Relaxed crystal structures

Ba2InPuO6 (Fm-3m), relaxed in r2SCAN:
{"group": "Fm-3m", "cell": {"a": 8.547}, "sites": [["Ba", "8c", 0.25, 0.25, 0.25], ["Pu", "4a", 0, 0, 0], ["In", "4b", 0.5, 0.5, 0.5], ["O", "24e", 0.2482, 0, 0]]}

Ba2CaPuO6 (P21/c), relaxed in r2SCAN:
{"group": "P2_1/n", "cell": {"a": 6.143, "b": 6.082, "c": 8.619, "beta": 90.48}, "sites": [["Ba", "4e", 0.4968, 0.0158, 0.2502], ["Pu", "2a", 0, 0, 0], ["Ca", "2d", 0, 0, 0.5], ["O", "4e", -0.0666, -0.0101, 0.235], ["O", "4e", 0.2142, 0.2574, 0.036], ["O", "4e", 0.2553, -0.2144, 0.0331]]}

Ba2LaPuO6 (P21/c), relaxed in r2SCAN:
{"group": "P2_1/n", "cell": {"a": 6.272, "b": 6.274, "c": 8.842, "beta": 90.3}, "sites": [["Ba", "4e", 0.4919, 0.0261, 0.2503], ["Pu", "2a", 0, 0, 0], ["La", "2d", 0, 0, 0.5], ["O", "4e", -0.0836, -0.0215, 0.2348], ["O", "4e", 0.2031, 0.2688, 0.0472], ["O", "4e", 0.266, -0.2054, 0.0437]]}

Ba2ScPuO6 (Fm-3m), relaxed in r2SCAN:
{"group": "Fm-3m", "cell": {"a": 8.469}, "sites": [["Ba", "8c", 0.25, 0.25, 0.25], ["Pu", "4a", 0, 0, 0], ["Sc", "4b", 0.5, 0.5, 0.5], ["O", "24e", 0.2513, 0, 0]]}

Ba2LuPuO6 (C2/m), relaxed in r2SCAN:
{"group": "C2/m", "cell": {"a": 10.52, "b": 6.074, "c": 6.115, "beta": 125.52}, "sites": [["Ba", "4i", 0.2503, 0, 0.7543], ["Lu", "2a", 0, 0, 0], ["Pu", "2d", 0, 0.5, 0.5], ["O", "4i", 0.2543, 0, 0.3136], ["O", "8j", 0.0319, 0.2535, 0.778]]}

NaBa2PuO6 (Fm-3m), relaxed in r2SCAN:
{"group": "Fm-3m", "cell": {"a": 8.522}, "sites": [["Ba", "8c", 0.25, 0.25, 0.25], ["Pu", "4a", 0, 0, 0], ["Na", "4b", 0.5, 0.5, 0.5], ["O", "24e", 0.2336, 0, 0]]}

LiBa2PuO6 (Fm-3m), relaxed in r2SCAN:
{"group": "Fm-3m", "cell": {"a": 8.342}, "sites": [["Ba", "8c", 0.25, 0.25, 0.25], ["Pu", "4a", 0, 0, 0], ["Li", "4b", 0.5, 0.5, 0.5], ["O", "24e", 0.2394, 0, 0]]}

NaBa2PuO6 (P21/c), relaxed in r2SCAN:
{"group": "P2_1/n", "cell": {"a": 6.106, "b": 6.026, "c": 8.538, "beta": 90.19}, "sites": [["Ba", "4e", 0.4968, 0.0152, 0.2491], ["Pu", "2a", 0, 0, 0], ["Na", "2d", 0, 0, 0.5], ["O", "4e", -0.0626, -0.0083, 0.2293], ["O", "4e", 0.2086, 0.2513, 0.0344], ["O", "4e", 0.247, -0.2126, 0.0321]]}
